Relaxed structures: P3121 AlAsO4(01-12) on P3221 SiO2(01-11)

1 cell of AlAsO4(01-12) on 2 of SiO2(01-11), with [2-1-10] along [2-1-10]; the film is strained by −1.7% and −3.1% in the plane and +1.7% along its normal. The learned potential PET-MAD placed the film on the substrate, for up to three pairs of terminations. DFT then relaxed up to 6 Å on each side of the interface, with the rest of the substrate held and the rest of the film rigid, and the same atoms of each slab alone.

The interface (18 Al, 18 As, 144 O and 36 Si atoms), relaxed in r2SCAN+rVV10:
216
Lattice="4.874 0 0 0 13.6808 0 0 0 53.76" pbc="T T F"
O 3.545 5.478 6.984
O 1.108 12.318 6.984
O 1.809 3.472 7.783
O 4.245 10.313 7.783
Si 2.731 4.816 8.098
Si 0.294 11.656 8.098
O 4.761 1.616 8.248
O 2.324 8.456 8.248
Si 1.31 2.265 8.668
Si 3.747 9.106 8.668
O 2.303 0.99 8.797
O 4.74 7.83 8.797
O 1.646 5.864 8.887
O 4.083 12.705 8.887
Si 3.807 0.562 8.954
Si 1.37 7.403 8.954
O 3.58 4.306 9.456
O 1.143 11.146 9.456
O 1.1 2.708 10.229
O 3.537 9.549 10.229
O 4.152 0.84 10.899
O 1.715 7.68 10.899
Si 3.594 4.703 10.987
Si 1.157 11.543 10.987
O 4.586 5.973 11.271
O 2.149 12.813 11.271
Si 0.173 2.236 11.421
Si 2.61 9.077 11.421
O 2.179 5.136 11.622
O 4.616 11.976 11.622
Si 1.16 6.329 11.841
Si 3.597 13.17 11.841
O 4.017 3.386 11.85
O 1.58 10.226 11.85
O 1.107 1.922 12.677
O 3.544 8.762 12.677
O 1.107 6.646 13.417
O 3.544 13.487 13.417
Si 1.132 2.183 14.272
Si 3.569 9.024 14.272
O 4.112 5.115 14.421
O 1.675 11.955 14.421
O 2.092 3.444 14.593
O 4.529 10.285 14.593
Si 0.173 6.402 14.708
Si 2.61 13.242 14.708
O 4.529 2.519 14.823
O 2.092 9.36 14.823
O 1.675 0.849 14.995
O 4.112 7.689 14.995
Si 3.569 3.78 15.143
Si 1.132 10.621 15.143
O 1.107 6.158 15.998
O 3.544 12.998 15.998
O 3.544 4.042 16.739
O 1.107 10.882 16.739
Si 1.132 6.419 17.594
Si 3.569 13.259 17.594
O 1.675 2.51 17.742
O 4.112 9.351 17.742
O 4.529 0.84 17.914
O 2.092 7.68 17.914
Si 2.61 3.797 18.029
Si 0.173 10.638 18.029
O 4.529 6.755 18.144
O 2.092 13.595 18.144
O 1.675 5.085 18.317
O 4.112 11.925 18.317
Si 1.132 1.176 18.465
Si 3.569 8.016 18.465
O 3.544 3.553 19.32
O 1.107 10.393 19.32
O 1.107 1.437 20.06
O 3.544 8.277 20.06
Si 3.582 3.81 20.918
Si 1.125 10.663 20.913
O 1.687 6.75 21.079
O 4.114 13.583 21.061
O 4.544 5.075 21.238
O 2.082 11.925 21.225
Si 0.181 1.185 21.356
Si 2.612 8.047 21.358
O 4.514 10.984 21.449
O 2.109 4.156 21.479
O 4.122 2.476 21.636
O 1.668 9.328 21.638
Si 1.145 5.411 21.793
Si 3.561 12.251 21.782
O 1.134 0.941 22.628
O 3.529 7.82 22.67
O 1.109 5.687 23.395
O 3.54 12.489 23.373
Si 1.143 1.193 24.231
O 4.102 4.112 24.299
Si 3.546 8.044 24.271
O 1.655 10.967 24.367
O 2.091 2.458 24.567
Si 0.121 5.399 24.633
O 4.512 9.287 24.634
O 4.523 1.521 24.737
Si 2.625 12.247 24.683
O 2.075 8.38 24.85
O 1.674 13.533 24.944
O 4.076 6.684 24.966
Si 3.583 2.789 25.102
Si 1.122 9.659 25.118
O 1.071 5.128 25.955
O 3.527 11.963 25.961
O 3.631 3.121 26.66
O 1.156 9.985 26.743
O 1.604 1.483 27.605
As 0.903 5.41 27.63
O 4.045 8.398 27.595
Al 3.383 12.302 27.63
Al 2.659 2.816 28.028
O 1.71 6.842 27.972
O 4.214 0.086 28.125
O 4.184 5.608 28.078
As 0.142 9.672 28.071
O 1.73 12.488 28.187
As 0.954 0.259 28.526
O 1.558 4.136 28.452
Al 3.35 7.09 28.514
O 4.054 10.948 28.522
O 1.141 9.335 29.37
O 3.576 2.564 29.497
O 1.163 0.648 30.146
O 3.569 7.483 30.206
As 3.353 2.905 31.117
O 1.618 5.883 31.076
Al 0.945 9.751 31.078
O 4.011 12.678 31.063
Al 0.159 0.336 31.534
O 4.138 4.346 31.492
As 2.607 7.153 31.541
O 1.78 11.231 31.498
O 1.748 3.084 31.553
O 4.168 9.988 31.585
O 3.988 1.652 32.016
Al 0.921 4.568 31.979
O 1.615 8.426 31.978
As 3.378 11.425 31.959
O 1.132 0.011 32.941
O 3.59 6.842 32.861
O 3.57 11.786 33.587
O 1.153 4.95 33.671
O 4.021 3.389 34.541
O 1.588 10.129 34.506
As 0.926 0.366 34.573
Al 3.381 7.219 34.562
O 1.732 1.79 34.935
O 4.196 0.544 35.03
As 0.175 4.631 34.999
O 4.198 8.722 34.963
Al 2.594 11.475 34.998
O 1.736 7.477 35.061
Al 3.376 2.045 35.437
As 0.928 8.9 35.422
O 4.029 5.88 35.462
O 1.593 12.822 35.492
O 1.153 4.311 36.328
O 3.569 11.161 36.408
O 3.59 2.419 37.138
O 1.133 9.255 37.054
O 1.584 0.858 38.008
Al 0.944 4.688 38.029
O 4.025 7.598 37.973
As 3.364 11.516 38.04
O 1.761 6.191 38.43
O 4.169 12.94 38.402
As 2.612 2.1 38.467
O 4.173 4.946 38.528
Al 0.157 8.944 38.465
O 1.759 11.694 38.497
O 1.592 3.349 38.929
As 3.365 6.369 38.889
Al 0.939 13.194 38.904
O 4.03 10.291 38.959
O 3.59 1.78 39.795
O 1.132 8.63 39.875
O 3.57 6.724 40.521
O 1.153 13.569 40.605
O 1.588 5.067 41.44
Al 3.381 2.157 41.496
As 0.926 8.985 41.507
O 4.021 12.007 41.475
O 1.838 10.35 41.781
O 1.7 2.363 41.865
O 4.213 3.659 41.854
As 0.158 13.249 41.917
Al 2.702 6.289 41.967
O 4.271 9.217 42.145
As 0.945 3.789 42.296
O 4.094 0.877 42.408
O 1.63 7.702 42.55
Al 3.374 10.778 42.543
O 3.839 5.92 43.237
O 0.948 12.741 43.281
O 1.325 4.162 43.884
O 3.521 11.497 44.145
Al 1.469 8.034 44.492
O 1.791 9.69 44.543
O 1.663 1.077 44.568
O 4.046 2.751 44.743
As 3.899 6.283 44.896
Al 0.57 13.36 44.921
O 4.716 7.74 44.979
O 2.317 6.706 45.278
Al 0.59 3.595 45.374
As 2.93 1.707 45.454
As 2.551 10.948 45.483
O 3.992 0.406 45.829
O 1.385 12.133 45.837
O 4.588 5.111 45.874
O 1.917 2.832 46.357
O 3.378 10.408 46.754

The strained slab of P3121 AlAsO4(01-12) alone (18 Al, 18 As and 72 O atoms), relaxed in r2SCAN+rVV10:
108
Lattice="4.874 0 0 0 13.6808 0 0 0 33.6" pbc="T T F"
O 0.927 10.473 6.834
O 1.728 4.181 7.049
O 4.095 8.407 7.644
O 1.598 1.477 7.695
O 4.194 5.584 7.994
As 0.947 5.242 8.137
As 0.229 9.701 8.054
O 1.736 6.706 8.255
Al 2.096 3.015 8.377
O 4.35 13.577 8.35
Al 3.421 7.107 8.527
As 1.071 0.252 8.683
O 1.911 12.493 8.681
O 4.086 10.667 9.098
Al 3.552 12.259 9.152
O 1.256 9.181 9.349
O 1.123 4.114 9.424
O 3.385 2.623 9.528
O 1.179 0.806 10.278
O 3.681 7.38 10.262
Al 1.001 9.685 10.976
O 4.034 12.609 11.019
As 3.277 2.912 11.195
O 1.563 5.973 11.202
O 1.884 11.198 11.418
Al 0.161 0.371 11.605
O 4.089 4.317 11.606
As 2.66 7.171 11.57
O 1.731 3.055 11.808
O 4.343 9.941 11.82
O 3.888 1.581 12.011
Al 0.896 4.591 12.004
O 1.779 8.526 12.008
As 3.428 11.299 12.044
O 3.593 6.841 12.912
O 1.135 0.01 12.992
O 3.572 11.785 13.638
O 1.155 4.949 13.722
As 0.929 0.365 14.624
O 4.024 3.388 14.592
Al 3.383 7.218 14.613
O 1.591 10.129 14.557
O 1.734 1.789 14.986
O 4.2 8.721 15.014
Al 2.596 11.474 15.049
O 4.198 0.543 15.081
As 0.177 4.63 15.05
O 1.739 7.476 15.112
Al 3.378 2.044 15.488
O 4.032 5.879 15.513
As 0.931 8.899 15.473
O 1.595 12.821 15.543
O 1.156 4.31 16.379
O 3.572 11.16 16.459
O 1.135 9.254 17.105
O 3.593 2.418 17.189
O 4.028 7.598 18.024
O 1.587 0.857 18.059
Al 0.946 4.687 18.08
As 3.366 11.515 18.091
As 2.615 2.099 18.518
O 1.763 6.19 18.481
Al 0.159 8.943 18.516
O 1.761 11.693 18.549
O 4.171 12.939 18.453
O 4.176 4.945 18.579
As 3.368 6.368 18.94
O 1.595 3.348 18.98
O 4.032 10.29 19.01
Al 0.941 13.194 18.955
O 3.593 1.779 19.846
O 1.135 8.629 19.926
O 3.572 6.723 20.572
O 1.155 13.568 20.656
Al 3.383 2.156 21.547
O 1.591 5.066 21.491
O 4.024 12.007 21.526
As 0.929 8.984 21.558
O 1.841 10.349 21.832
O 1.702 2.362 21.916
O 4.215 3.658 21.905
Al 2.704 6.288 22.018
As 0.161 13.248 21.968
O 4.274 9.216 22.196
As 0.947 3.788 22.347
O 4.097 0.876 22.459
O 1.632 7.701 22.601
Al 3.376 10.777 22.594
O 3.841 5.919 23.288
O 0.95 12.74 23.331
O 1.327 4.161 23.935
O 3.524 11.496 24.196
Al 1.472 8.033 24.544
O 1.666 1.076 24.619
O 1.793 9.689 24.594
O 4.048 2.75 24.795
As 3.902 6.282 24.947
O 4.718 7.739 25.03
Al 0.573 13.359 24.972
O 2.319 6.705 25.329
Al 0.593 3.594 25.425
As 2.933 1.706 25.505
As 2.553 10.947 25.534
O 3.995 0.405 25.88
O 4.591 5.11 25.925
O 1.388 12.132 25.888
O 1.92 2.831 26.408
O 3.38 10.407 26.805
